Relaxed structures: GaAs0.375P0.625/GaP on Al0.1875Ga0.8125P(001)

Each layer is strained to the substrate's lattice, and an alloy is one quasirandom cell.

Bulk GaAs0.375P0.625, strained in its (001) plane (GaAs0.375P0.625), relaxed in r2SCAN+rVV10:
{"group": "Pm", "cell": {"a": 7.693, "b": 7.693, "c": 11.161, "beta": 90.0}, "sites": [["As", "1a", 0.5014, 0, 0.9355], ["As", "1a", 0.5026, 0, 0.4396], ["As", "1a", 0.9977, 0, 0.4396], ["As", "1b", 0.5023, 0.5, 0.4395], ["As", "2c", 0.2482, 0.2521, 0.1854], ["Ga", "1a", 0.2434, 0, 0.8102], ["Ga", "1a", 0.25, 0, 0.3127], ["Ga", "1a", 0.7504, 0, 0.3056], ["Ga", "1a", 0.7561, 0, 0.8085], ["Ga", "1b", 0.2434, 0.5, 0.3173], ["Ga", "1b", 0.2497, 0.5, 0.8143], ["Ga", "1b", 0.7503, 0.5, 0.8127], ["Ga", "1b", 0.7566, 0.5, 0.31], ["Ga", "2c", 0.5008, 0.2503, 0.5701], ["Ga", "2c", 0.5058, 0.2566, 0.0614], ["Ga", "2c", 0.9945, 0.2502, 0.057], ["Ga", "2c", 0.999, 0.2563, 0.5659], ["P", "1a", 0.998, 0, 0.9353], ["P", "1b", 0.5018, 0.5, 0.9353], ["P", "1b", 0.9976, 0.5, 0.4398], ["P", "1b", 0.9984, 0.5, 0.9354], ["P", "2c", 0.248, 0.2519, 0.6896], ["P", "2c", 0.7518, 0.2519, 0.6897], ["P", "2c", 0.7522, 0.252, 0.1852]]}

A superlattice of the two layers (11 As, 48 Ga and 37 P atoms), relaxed in r2SCAN:
96
Lattice="7.6933 0 0 0 7.6933 0 0 0 33.033" pbc="T T T"
Ga 7.649 0.001 0.661
Ga 7.649 3.846 0.661
Ga 3.893 3.861 0.68
Ga 3.892 7.679 0.68
As 1.916 3.857 2.074
P 5.779 3.855 2.075
As 1.916 7.683 2.074
P 5.779 7.685 2.075
Ga 5.772 1.923 3.419
Ga 1.924 1.923 3.498
Ga 1.88 5.77 3.535
Ga 5.81 5.77 3.454
As 3.867 1.923 4.909
As 7.676 1.923 4.906
As 3.863 5.77 4.905
P 7.674 5.77 4.893
Ga 7.685 3.898 6.304
Ga 7.685 7.642 6.304
Ga 3.854 3.849 6.358
Ga 3.854 7.69 6.358
P 1.907 3.862 7.683
P 5.786 3.862 7.686
P 1.907 7.678 7.683
P 5.786 7.678 7.686
Ga 1.873 1.923 9.024
Ga 5.818 1.923 9.007
Ga 1.921 5.77 9.069
Ga 5.774 5.77 9.055
As 3.858 1.923 10.421
P 7.68 1.923 10.417
P 3.86 5.77 10.415
P 7.682 5.77 10.417
Ga 7.653 3.849 11.769
Ga 3.891 3.899 11.819
Ga 3.891 7.641 11.819
Ga 7.653 7.691 11.769
As 1.908 3.865 13.201
P 5.789 3.864 13.194
As 1.908 7.675 13.201
P 5.789 7.676 13.194
Ga 5.772 1.923 14.527
Ga 1.924 1.923 14.615
Ga 5.825 5.77 14.586
Ga 1.864 5.77 14.675
As 3.87 1.923 16.022
As 7.671 1.923 16.02
As 3.866 5.77 16.02
P 7.669 5.77 16.045
Ga 7.679 3.883 17.44
Ga 7.679 7.657 17.44
Ga 3.858 3.85 17.473
Ga 3.858 7.69 17.473
P 1.914 3.854 18.797
P 5.777 3.853 18.823
P 1.914 7.686 18.797
P 5.777 7.686 18.823
Ga 1.914 1.923 20.15
Ga 5.779 1.923 20.167
Ga 1.922 5.77 20.164
Ga 5.771 5.77 20.181
P 0.004 1.923 21.523
P 3.842 1.923 21.507
P 0.004 5.77 21.526
P 3.842 5.77 21.523
Ga 0.002 0.001 22.877
Ga 3.845 0.004 22.871
Ga 0.002 3.846 22.877
Ga 3.845 3.843 22.871
P 1.925 0.001 24.228
P 5.769 0.001 24.227
P 1.925 3.845 24.228
P 5.769 3.845 24.227
Ga 1.924 1.923 25.579
Ga 5.77 1.923 25.582
Ga 1.924 5.77 25.578
Ga 5.77 5.77 25.581
P 0.004 1.923 26.933
P 3.844 1.923 26.933
P 0.004 5.77 26.935
P 3.844 5.77 26.933
Ga 0.006 0.002 28.288
Ga 3.842 0 28.285
Ga 0.006 3.845 28.288
Ga 3.842 3.847 28.285
P 5.769 0.002 29.629
P 5.769 3.845 29.629
P 1.926 0.002 29.653
P 1.926 3.844 29.653
Ga 1.931 1.923 31.017
Ga 5.762 1.923 30.983
Ga 1.924 5.77 31.005
Ga 5.771 5.77 30.972
P 7.676 1.923 32.344
P 3.865 5.77 32.344
P 7.677 5.77 32.343
P 3.864 1.923 32.368
